Relaxed structures: Pm-3m LaSn3(111) on Pm-3m LaPb3(111)

1 cell of LaSn3(111) on 1 of LaPb3(111), with [01-1] along [10-1]; the film is strained by +2.9% and +2.9% in the plane and −2.1% along its normal. The learned potential PET-MAD placed the film on the substrate, for up to three pairs of terminations. DFT then relaxed up to 6 Å on each side of the interface, with the rest of the substrate held and the rest of the film rigid, and the same atoms of each slab alone.

The interface (10 La, 15 Pb and 15 Sn atoms), relaxed in r2SCAN+rVV10:
40
Lattice="6.9593 0 0 -3.4797 6.027 0 0 0 38.4" pbc="T T F"
Pb 1.751 1.024 6.786
Pb 5.195 1.016 6.79
Pb 3.471 4.003 6.789
La -0.015 4.022 7.071
Pb 3.475 0.081 9.656
Pb 1.798 2.978 9.659
Pb 5.147 2.982 9.662
La 6.949 0.003 9.813
Pb 0 2.009 12.528
La 3.48 2.009 12.528
Pb -1.74 5.022 12.528
Pb 1.74 5.022 12.528
Pb 1.736 0.974 15.347
Pb 5.282 0.984 15.323
La 0.034 4.012 15.322
Pb 3.517 4.062 15.349
Pb 1.743 3.047 18.194
Pb -1.682 3.056 18.176
Pb 0.023 6.008 18.173
La 0.018 0.026 18.256
La 3.544 2.012 20.949
Sn 0.058 2.055 20.943
Sn -1.681 5.028 20.904
Sn 1.767 5.013 20.941
Sn 1.831 1.094 23.666
Sn 5.199 1.069 23.677
Sn 3.493 3.972 23.663
La 0.011 4.064 23.652
La 0.036 0.031 26.331
Sn 3.516 0.031 26.331
Sn -1.704 3.045 26.331
Sn 1.776 3.045 26.331
Sn 0.033 1.94 29.036
La 3.511 2.034 28.973
Sn -1.794 5.099 29.037
Sn 1.855 5.095 29.034
La 0.033 4.044 31.523
Sn 1.558 0.91 31.703
Sn 5.466 0.911 31.703
Sn 3.513 4.289 31.707

The strained slab of Pm-3m LaSn3(111) alone (5 La and 15 Sn atoms), relaxed in r2SCAN+rVV10:
20
Lattice="6.9593 0 0 -3.4797 6.027 0 0 0 24" pbc="T T F"
Sn 0.078 1.784 6.609
Sn -1.9 5.188 6.621
Sn 2.037 5.179 6.609
La 3.572 2.031 6.769
Sn 1.79 1.027 9.284
Sn 5.311 1.027 9.3
La 0.078 4.049 9.287
Sn 3.55 4.078 9.283
La 0.07 0.037 11.996
Sn 3.549 0.037 11.996
Sn -1.67 3.05 11.996
Sn 1.81 3.05 11.996
La 3.545 2.039 14.637
Sn 0.066 1.946 14.701
Sn -1.76 5.104 14.701
Sn 1.888 5.101 14.698
La 0.066 4.05 17.187
Sn 1.592 0.916 17.368
Sn 5.499 0.917 17.368
Sn 3.546 4.295 17.371
